Relaxed structures: Fd-3m SrPd2(100) on C2/c Cu6Sn5(001)

4 cells of SrPd2(100) on 3 of Cu6Sn5(001), with [01-1] along [100]; the film is strained by −1.2% and −2.0% in the plane and +2.2% along its normal. The learned potential PET-MAD placed the film on the substrate, for up to three pairs of terminations. DFT then relaxed up to 6 Å on each side of the interface, with the rest of the substrate held and the rest of the film rigid, and the same atoms of each slab alone.

The strained slab of Fd-3m SrPd2(100) alone (48 Pd and 24 Sr atoms), relaxed in r2SCAN+rVV10:
72
Lattice="9.1285 6.0363 0 -10.5517 6.0363 0 0 0 24" pbc="T T F"
Pd 1.114 1.247 6.562
Pd 3.386 2.744 6.561
Pd -4.172 4.253 6.561
Pd 5.678 4.265 6.562
Pd -1.88 5.774 6.562
Pd 7.95 5.762 6.561
Pd 0.392 7.271 6.561
Pd 2.684 8.792 6.562
Sr -1.532 2.749 6.865
Sr 3.032 5.767 6.865
Sr -4.526 7.276 6.865
Sr 0.038 10.294 6.865
Pd 1.49 3.15 8.436
Pd -6.068 4.659 8.436
Pd 0.017 5.369 8.436
Pd 6.055 6.168 8.436
Pd -7.541 6.878 8.436
Pd -1.503 7.677 8.436
Pd 4.581 8.387 8.436
Pd -2.977 9.896 8.436
Sr -0.034 0.487 9.285
Sr 4.531 3.505 9.285
Sr -3.027 5.014 9.285
Sr 1.537 8.033 9.285
Pd -2.657 2.006 10.367
Pd -0.402 3.495 10.366
Pd -7.959 5.004 10.366
Pd 1.908 5.025 10.367
Pd -5.65 6.534 10.367
Pd 4.163 6.513 10.366
Pd -3.395 8.022 10.366
Pd -1.086 9.552 10.367
Sr 2.249 1.995 11.298
Sr -5.309 3.504 11.298
Sr 6.813 5.013 11.298
Sr -0.745 6.522 11.298
Pd -0.78 1.618 12.344
Pd -2.277 3.884 12.345
Pd 3.784 4.636 12.344
Pd -3.774 6.146 12.344
Pd 2.287 6.902 12.345
Pd -5.271 8.411 12.345
Pd 0.791 9.164 12.344
Pd -0.707 11.43 12.345
Sr 0.75 4.256 13.314
Sr -6.808 5.765 13.314
Sr 5.314 7.274 13.314
Sr -2.243 8.784 13.314
Pd 1.103 1.237 14.369
Pd 3.396 2.755 14.366
Pd -4.162 4.264 14.366
Pd 5.667 4.255 14.369
Pd -1.891 5.764 14.369
Pd 7.96 5.773 14.366
Pd 0.402 7.282 14.366
Pd 2.673 8.782 14.369
Sr -1.531 2.746 15.23
Sr 3.033 5.764 15.23
Sr -4.525 7.273 15.23
Sr 0.04 10.291 15.23
Pd 1.481 3.156 16.303
Pd -6.077 4.665 16.303
Pd 0.026 5.364 16.296
Pd 6.045 6.174 16.303
Pd -7.532 6.873 16.296
Pd -1.512 7.683 16.303
Pd 4.59 8.382 16.296
Pd -2.967 9.891 16.296
Sr -0.03 0.482 17.436
Sr 4.535 3.501 17.436
Sr -3.023 5.01 17.436
Sr 1.541 8.028 17.436

The interface (54 Cu, 48 Pd, 45 Sn and 24 Sr atoms), relaxed in r2SCAN+rVV10:
171
Lattice="9.1285 6.0363 0 -10.5517 6.0363 0 0 0 40.32" pbc="T T F"
Cu -0.145 0.147 7.317
Sn -2.39 1.441 7.258
Cu -4.137 6.183 7.317
Cu 2.423 6.183 7.317
Sn -6.382 7.477 7.258
Sn 0.178 7.477 7.258
Cu -6.157 4.924 8.022
Cu 0.403 4.924 8.022
Cu 6.963 4.924 8.022
Sn 0.806 2.334 8.282
Cu -8.387 6.09 8.345
Cu -1.827 6.09 8.345
Cu 4.733 6.09 8.345
Sn -3.185 8.371 8.282
Sn 3.375 8.371 8.282
Cu -1.545 3.541 8.731
Cu 5.015 3.541 8.731
Cu 1.023 9.578 8.731
Sn -3.863 4.676 9.362
Sn 2.697 4.676 9.362
Sn -1.294 10.713 9.362
Cu -3.417 2.069 9.717
Cu -7.409 8.105 9.717
Cu -0.849 8.105 9.717
Sn -6.997 5.519 10.488
Sn -0.437 5.519 10.488
Sn 6.123 5.519 10.488
Cu 1.203 0.836 10.737
Cu -2.789 6.873 10.737
Cu 3.772 6.873 10.737
Sn -1.097 2.166 10.969
Sn -5.088 8.202 10.969
Sn 1.472 8.202 10.969
Cu -4.663 5.558 11.778
Cu 1.897 5.558 11.778
Cu -2.095 11.594 11.778
Sn -4.178 2.922 12.106
Sn 2.382 2.922 12.106
Sn -1.61 8.958 12.106
Cu -6.555 4.127 12.696
Cu 0.005 4.127 12.696
Cu -3.986 10.164 12.696
Cu 0.27 1.588 13.151
Sn -8.841 5.446 13.151
Sn -2.281 5.446 13.151
Sn 4.279 5.446 13.151
Cu -3.721 7.624 13.151
Cu 2.839 7.624 13.151
Cu -1.963 2.826 13.607
Cu -5.954 8.862 13.607
Cu 0.606 8.862 13.607
Sn -5.775 6.204 14.196
Sn 0.785 6.204 14.196
Sn 7.345 6.204 14.196
Cu -8.025 7.674 14.524
Cu -1.465 7.674 14.524
Cu 5.095 7.674 14.524
Sn 0.283 3.122 15.292
Sn -3.708 9.158 15.292
Sn 2.852 9.158 15.292
Cu 0.598 0.428 15.575
Cu -3.374 6.439 15.561
Cu 3.166 6.463 15.576
Sn -3.069 3.705 15.82
Sn 3.462 3.747 15.802
Sn -0.527 9.789 15.864
Cu -5.316 5.206 16.608
Cu 1.214 5.227 16.628
Cu 7.835 5.213 16.655
Sn -7.571 6.66 16.951
Sn -0.994 6.73 17.006
Sn 5.583 6.707 16.952
Cu 5.715 4.019 17.414
Cu -0.857 3.983 17.517
Cu 1.642 10.075 17.477
Cu -3.025 5.223 17.854
Cu 3.466 5.291 17.869
Sn -4.494 7.48 17.911
Sn 1.968 7.512 17.967
Sn -0.541 1.363 18.086
Cu -0.489 11.294 18.062
Cu 3.771 2.7 18.399
Cu -2.82 2.676 18.575
Cu -0.237 8.829 18.597
Sn 1.375 3.86 19.013
Sn -5.316 3.968 18.966
Sn -2.627 9.908 19.079
Cu 1.875 1.284 19.281
Cu 4.346 7.36 19.263
Cu -2.053 7.268 19.377
Sn 5.057 4.653 19.848
Cu -4.091 6.011 19.915
Sn -1.76 4.546 20.139
Cu 2.462 6.091 20.066
Sn -8.916 5.219 20.749
Pd -6.247 5.777 21.183
Sn 0.059 6.563 21.236
Sn 6.02 7.492 21.24
Pd -1.222 9.027 21.247
Sn 3.417 2.272 21.253
Pd -4.144 3.92 21.406
Cu 7.488 5.08 21.46
Sr 2.201 8.821 21.637
Pd 1.669 4.366 21.683
Sr 0 1.964 21.992
Sr -3.079 6.755 22.474
Sr 4.518 4.99 22.826
Pd -1.022 11.09 23.214
Pd -7.918 6.481 23.303
Pd -2.494 3.422 23.44
Pd -0.373 5.026 23.478
Pd 1.953 6.466 23.514
Pd 4.332 7.944 23.48
Pd -5.621 8.016 23.496
Pd -3.282 9.574 23.53
Sr -5.381 4.903 24.221
Sr -0.521 8.172 24.307
Sr 2.204 3.344 24.536
Sr 7.01 6.534 24.468
Pd 0.761 0.817 25.368
Pd -0.714 3.107 25.445
Pd -2.258 5.363 25.405
Pd -3.707 7.606 25.432
Pd 2.375 8.411 25.409
Pd 0.842 10.662 25.382
Pd 5.352 3.833 25.494
Pd 3.838 6.123 25.502
Sr -3.761 2.759 26.405
Sr 0.775 5.779 26.411
Sr -6.722 7.184 26.418
Sr -2.16 10.246 26.438
Pd -1.111 1.206 27.411
Pd 1.171 2.715 27.412
Pd -6.387 4.224 27.412
Pd 3.453 4.224 27.411
Pd -4.105 5.734 27.411
Pd 5.736 5.733 27.412
Pd -1.822 7.242 27.412
Pd 0.46 8.752 27.411
Sr -1.462 4.216 28.41
Sr -9.02 5.725 28.41
Sr 3.102 7.234 28.41
Sr -4.456 8.744 28.41
Pd 3.048 2.36 29.41
Pd -4.51 3.869 29.41
Pd 1.562 4.606 29.376
Pd 7.612 5.378 29.41
Pd -5.995 6.115 29.376
Pd 0.054 6.887 29.41
Pd 6.127 7.624 29.376
Pd -1.431 9.133 29.376
Sr 0.039 1.94 30.438
Sr 4.603 4.958 30.438
Sr -2.955 6.467 30.438
Sr 1.609 9.485 30.438
Pd -2.622 3.486 31.313
Pd -0.335 4.994 31.307
Pd -7.893 6.504 31.307
Pd 1.942 6.504 31.313
Pd -5.615 8.013 31.313
Pd 4.23 8.013 31.307
Pd -3.328 9.522 31.307
Pd -1.051 11.031 31.313
Sr 2.336 3.427 32.734
Sr -5.222 4.936 32.734
Sr 6.9 6.445 32.734
Sr -0.658 7.954 32.734
Pd -0.732 3.116 33.118
Pd 3.832 6.134 33.118
Pd -3.726 7.644 33.118
Pd 0.838 10.662 33.118

The strained slab of Fd-3m SrPd2(100) alone (48 Pd and 24 Sr atoms), relaxed in r2SCAN+rVV10:
72
Lattice="9.1285 6.0363 0 -10.5517 6.0363 0 0 0 25.6" pbc="T T F"
Pd -4.495 3.819 7.091
Pd 1.578 4.546 7.11
Pd -5.98 6.066 7.089
Pd -1.465 9.163 7.077
Sr -2.929 6.444 7.458
Sr 1.615 9.429 7.459
Sr 0.144 1.933 7.587
Sr 4.545 4.862 7.586
Pd -2.552 3.381 8.873
Pd -0.33 4.956 8.906
Pd -7.901 6.487 8.894
Pd 1.963 6.466 8.901
Pd 4.28 7.898 8.872
Pd -5.615 8.001 8.891
Pd -3.361 9.527 8.888
Pd -1.058 11.046 8.889
Sr -5.233 4.936 9.781
Sr 6.88 6.456 9.837
Sr -0.677 7.965 9.765
Sr 2.321 3.433 9.864
Pd 0.77 0.818 10.828
Pd -0.712 3.052 10.825
Pd 5.337 3.835 10.829
Pd -2.218 5.337 10.809
Pd 3.86 6.074 10.825
Pd -3.7 7.591 10.805
Pd 2.348 8.355 10.807
Pd 0.852 10.601 10.806
Sr -3.75 2.695 11.809
Sr 0.806 5.727 11.818
Sr -6.732 7.202 11.813
Sr -2.17 10.226 11.815
Pd -1.108 1.181 12.809
Pd 1.174 2.689 12.809
Pd -6.384 4.198 12.809
Pd 3.456 4.199 12.809
Pd -4.102 5.708 12.809
Pd 5.738 5.707 12.809
Pd -1.82 7.217 12.809
Pd 0.463 8.726 12.809
Sr -1.459 4.191 13.808
Sr -9.017 5.7 13.808
Sr 3.105 7.209 13.808
Sr -4.453 8.718 13.808
Pd 3.051 2.334 14.807
Pd -4.507 3.844 14.807
Pd 1.565 4.581 14.773
Pd 7.615 5.353 14.807
Pd -5.993 6.09 14.773
Pd 0.057 6.862 14.807
Pd 6.13 7.599 14.773
Pd -1.429 9.108 14.773
Sr 0.042 1.915 15.836
Sr 4.606 4.933 15.836
Sr -2.952 6.442 15.836
Sr 1.612 9.46 15.836
Pd -2.619 3.46 16.71
Pd -0.332 4.969 16.705
Pd -7.89 6.478 16.705
Pd 1.945 6.478 16.71
Pd -5.613 7.987 16.71
Pd 4.232 7.987 16.705
Pd -3.325 9.496 16.705
Pd -1.048 11.006 16.71
Sr 2.339 3.401 18.132
Sr -5.219 4.91 18.132
Sr 6.903 6.419 18.132
Sr -0.655 7.929 18.132
Pd -0.729 3.091 18.516
Pd 3.835 6.109 18.516
Pd -3.723 7.618 18.516
Pd 0.841 10.636 18.516

The interface (54 Cu, 48 Pd, 45 Sn and 24 Sr atoms), relaxed in r2SCAN+rVV10:
171
Lattice="9.1285 6.0363 0 -10.5517 6.0363 0 0 0 40.32" pbc="T T F"
Cu -0.145 0.147 7.332
Sn -2.39 1.441 7.273
Cu -4.137 6.183 7.332
Cu 2.423 6.183 7.332
Sn -6.382 7.477 7.273
Sn 0.178 7.477 7.273
Cu -6.157 4.924 8.038
Cu 0.403 4.924 8.038
Cu 6.963 4.924 8.038
Sn 0.806 2.334 8.297
Sn -3.185 8.371 8.297
Sn 3.375 8.371 8.297
Cu -8.387 6.09 8.36
Cu -1.827 6.09 8.36
Cu 4.733 6.09 8.36
Cu -1.545 3.541 8.747
Cu 5.015 3.541 8.747
Cu 1.023 9.578 8.747
Sn -3.863 4.676 9.377
Sn 2.697 4.676 9.377
Sn -1.294 10.713 9.377
Cu -3.417 2.069 9.733
Cu -7.409 8.105 9.733
Cu -0.849 8.105 9.733
Sn -6.997 5.519 10.504
Sn -0.437 5.519 10.504
Sn 6.123 5.519 10.504
Cu 1.203 0.836 10.753
Cu -2.789 6.873 10.753
Cu 3.772 6.873 10.753
Sn -1.097 2.166 10.985
Sn -5.088 8.202 10.985
Sn 1.472 8.202 10.985
Cu -4.663 5.558 11.793
Cu 1.897 5.558 11.793
Cu -2.095 11.594 11.793
Sn -4.178 2.922 12.121
Sn 2.382 2.922 12.121
Sn -1.61 8.958 12.121
Cu -6.555 4.127 12.711
Cu 0.005 4.127 12.711
Cu -3.986 10.164 12.711
Cu 0.27 1.588 13.167
Sn -8.841 5.446 13.167
Sn -2.281 5.446 13.167
Sn 4.279 5.446 13.167
Cu -3.721 7.624 13.167
Cu 2.839 7.624 13.167
Cu -1.963 2.826 13.622
Cu -5.954 8.862 13.622
Cu 0.606 8.862 13.622
Sn -5.775 6.204 14.212
Sn 0.785 6.204 14.212
Sn 7.345 6.204 14.212
Cu -8.025 7.674 14.539
Cu -1.465 7.674 14.539
Cu 5.095 7.674 14.539
Sn 0.283 3.122 15.308
Sn -3.708 9.158 15.308
Sn 2.852 9.158 15.308
Cu -3.371 6.406 15.537
Cu -9.948 6.432 15.573
Cu 3.186 6.461 15.628
Sn -3.094 3.691 15.849
Sn -0.497 9.768 15.848
Sn 3.481 3.729 15.869
Cu 7.761 5.223 16.637
Cu -5.315 5.196 16.664
Cu 1.274 5.198 16.656
Sn -0.94 6.681 16.938
Sn -7.578 6.651 16.973
Sn 5.499 6.742 17.105
Cu -0.836 3.995 17.476
Cu 5.718 4.045 17.519
Cu 1.76 10.054 17.58
Sn -4.378 7.456 17.844
Sn -0.644 1.451 17.914
Cu -3.036 5.236 17.859
Cu -0.58 11.335 17.924
Cu 3.466 5.251 18.016
Sn 2.004 7.426 18.155
Cu 3.817 2.667 18.395
Cu -0.257 8.817 18.387
Cu -2.928 2.801 18.615
Sn 1.383 3.837 19.091
Sn -2.647 9.934 19.17
Cu -2.095 7.355 19.313
Cu 1.911 1.348 19.445
Sn -5.42 3.745 19.468
Cu 4.405 7.2 19.669
Sn -1.37 4.849 19.891
Cu -0.274 0.236 20.086
Sn 4.98 4.535 20.08
Sn -8.366 4.879 20.085
Cu -3.847 5.675 20.126
Cu 2.44 5.796 20.32
Sn -5.938 7.099 20.377
Sn -2.426 1.428 21.045
Sn -0.173 8.23 21.068
Pd -3.358 10.725 21.661
Pd -4.674 2.781 21.88
Pd 0.075 5.711 21.866
Pd -2.469 4.19 22.095
Pd -7.79 7.159 22.13
Pd 2.171 7.447 22.122
Pd -5.654 8.951 22.182
Pd -0.815 11.571 22.232
Sr 0.368 2.767 22.42
Sr -3.015 7.332 22.582
Sr -7.165 4.323 22.969
Sr 4.526 5.808 23.02
Pd 0.1 7.699 23.883
Pd -2.904 2.294 23.971
Pd -4.356 4.628 24.045
Pd 7.697 6.15 23.959
Pd -1.455 9.829 24.048
Pd 3.061 3.091 24.103
Pd 1.666 5.42 24.059
Pd -5.843 6.929 24.063
Sr -1.33 4.995 24.819
Sr -8.994 6.535 25.001
Sr -4.341 9.533 24.97
Sr 3.196 8.056 25.07
Pd -1.027 1.989 25.978
Pd 1.215 3.514 26.009
Pd -6.287 5.017 26.015
Pd 3.539 5.002 26.021
Pd -3.98 6.517 25.989
Pd 5.825 6.504 26
Pd -1.717 7.968 25.986
Pd 0.551 9.525 25.962
Sr -3.604 3.523 26.941
Sr 0.871 6.501 26.949
Sr -2.095 11.028 26.946
Sr -6.653 8.021 26.954
Pd 0.867 1.604 27.98
Pd -0.631 3.869 27.981
Pd 5.431 4.622 27.98
Pd -8.189 5.379 27.981
Pd -2.127 6.131 27.98
Pd 3.933 6.888 27.981
Pd -3.625 8.397 27.981
Pd 2.437 9.149 27.98
Sr 2.397 4.242 28.95
Sr -5.161 5.751 28.95
Sr 6.961 7.26 28.95
Sr -0.597 8.769 28.95
Pd -2.515 4.249 30.003
Pd -0.244 5.749 30.005
Pd -7.802 7.258 30.005
Pd 2.049 7.267 30.003
Pd -5.509 8.776 30.003
Pd 4.32 8.767 30.005
Pd -3.238 10.277 30.005
Pd -0.945 11.794 30.003
Sr 0.116 2.731 30.866
Sr 4.68 5.749 30.866
Sr -2.878 7.258 30.866
Sr 1.686 10.277 30.866
Pd -2.891 2.331 31.933
Pd 3.128 3.141 31.939
Pd -4.43 4.651 31.939
Pd 1.673 5.349 31.933
Pd 7.692 6.16 31.939
Pd -5.885 6.858 31.933
Pd 0.134 7.669 31.939
Pd -1.321 9.876 31.933
Sr -1.377 4.995 33.073
Sr -8.935 6.504 33.073
Sr 3.188 8.013 33.073
Sr -4.37 9.522 33.073
